Relaxed structures: In0.125Ga0.875As0.625Sb0.375/AlAs0.125Sb0.875 on InP(001)

Each layer is strained to the substrate's lattice, and an alloy is one quasirandom cell.

A superlattice of the two layers (Al24As21Ga22In2Sb27), relaxed in r2SCAN:
96
Lattice="8.3226 0 0 0 8.3226 0 0 0 36.5283" pbc="T T T"
Ga 4.15 0.074 0.71
Ga 4.123 4.072 0.735
Ga 0.008 0.028 0.768
Ga 0.038 4.123 0.788
As 2.084 0.026 2.137
As 6.235 0.027 2.085
As 6.239 4.119 2.119
As 2.082 4.122 2.215
Ga 6.282 6.262 3.435
Ga 6.244 2.042 3.534
Ga 2.024 6.276 3.526
Ga 2.078 2.031 3.61
As 8.286 1.992 4.948
As 8.275 6.336 4.9
As 4.201 1.985 4.959
Sb 4.194 6.309 5.019
In 8.247 4.176 6.425
Ga 8.234 8.322 6.422
Ga 4.268 0.112 6.554
In 4.258 4.026 6.586
Sb 2.05 0.042 8.01
As 6.289 0.037 7.999
Sb 2.039 4.129 8.202
As 6.304 4.134 8.186
Ga 6.252 6.285 9.44
Ga 6.347 2.048 9.546
Ga 2.085 6.297 9.617
Ga 1.956 2.032 9.732
Sb 4.196 2.056 11.123
As 8.266 2.056 11.131
Sb 4.213 6.268 11.122
Sb 8.281 6.268 11.113
Ga 8.292 0.1 12.625
Ga 8.285 4.062 12.589
Ga 4.189 0.003 12.736
Ga 4.194 4.159 12.697
As 2.041 0.027 14.021
As 2.041 4.136 13.996
As 6.283 0.028 14.084
As 6.281 4.135 14.09
Ga 2.07 2.085 15.432
Ga 1.967 6.238 15.359
Ga 6.361 6.26 15.433
Ga 6.256 2.062 15.511
Sb 4.135 6.26 16.846
As 0.033 2.067 16.881
As 4.131 2.057 16.855
As 0.034 6.263 16.914
Al 0.016 4.139 18.247
Al 0.102 0.035 18.334
Al 4.15 4.052 18.285
Al 4.053 0.105 18.375
Sb 6.24 0.046 19.863
As 2.078 0.057 19.874
Sb 2.08 4.133 19.889
Sb 6.245 4.114 19.867
Al 2.089 6.361 21.319
Al 6.236 6.244 21.407
Al 2.15 1.991 21.455
Al 6.153 2.076 21.547
Sb 0.014 2.067 23.031
As 4.131 2.064 22.989
Sb 0.024 6.26 22.977
Sb 4.138 6.256 22.985
Al 4.157 0.1 24.51
Al 4.143 4.058 24.492
Al 0.013 4.176 24.603
Al 8.32 8.311 24.625
Sb 2.108 0.01 26.181
Sb 6.209 0.012 26.179
Sb 2.109 4.15 26.184
Sb 6.212 4.152 26.181
Al 2.082 2.078 27.803
Al 6.24 2.065 27.819
Al 2.097 6.244 27.79
Al 6.223 6.26 27.806
Sb 0.013 2.051 29.424
Sb 4.149 2.053 29.428
Sb 0.012 6.269 29.43
Sb 4.148 6.273 29.43
Al 8.321 4.144 31.008
Al 4.162 4.164 30.985
Al 0.103 0.017 31.115
Al 4.066 0 31.096
As 2.101 0.027 32.613
Sb 6.229 0.018 32.627
Sb 2.097 4.144 32.602
Sb 6.224 4.132 32.614
Al 2.081 6.343 34.074
Al 2.188 1.99 34.164
Al 6.248 6.23 34.193
Al 6.114 2.079 34.281
Sb 0.023 2.073 35.695
As 4.118 2.067 35.747
Sb 4.128 6.239 35.735
Sb 0.039 6.242 35.752
